Relaxed crystal structures

BaIrAgH6 (F-43m), relaxed in r2SCAN:
{"group": "F-43m", "cell": {"a": 7.616}, "sites": [["Ba", "4a", 0, 0, 0], ["Ir", "4c", 0.25, 0.25, 0.25], ["Ag", "4b", 0.5, 0.5, 0.5], ["H", "24g", 0.0305, 0.25, 0.25]]}

BaIrAgH6 (F-43m), relaxed in PBEsol:
{"group": "F-43m", "cell": {"a": 7.482}, "sites": [["Ba", "4a", 0, 0, 0], ["Ir", "4c", 0.25, 0.25, 0.25], ["Ag", "4b", 0.5, 0.5, 0.5], ["H", "24g", 0.0258, 0.25, 0.25]]}

CaRhAgH6 (F-43m), relaxed in r2SCAN:
{"group": "F-43m", "cell": {"a": 7.011}, "sites": [["Ca", "4a", 0, 0, 0], ["Rh", "4c", 0.25, 0.25, 0.25], ["Ag", "4b", 0.5, 0.5, 0.5], ["H", "24g", 0.0144, 0.25, 0.25]]}

BaRhAgH6 (F-43m), relaxed in r2SCAN:
{"group": "F-43m", "cell": {"a": 7.573}, "sites": [["Ba", "4a", 0, 0, 0], ["Rh", "4c", 0.25, 0.25, 0.25], ["Ag", "4b", 0.5, 0.5, 0.5], ["H", "24g", 0.0308, 0.25, 0.25]]}

NaCaRhH6 (F-43m), relaxed in r2SCAN:
{"group": "F-43m", "cell": {"a": 7.16}, "sites": [["Na", "4a", 0, 0, 0], ["Ca", "4b", 0.5, 0.5, 0.5], ["Rh", "4c", 0.25, 0.25, 0.25], ["H", "24g", 0.0193, 0.25, 0.25]]}
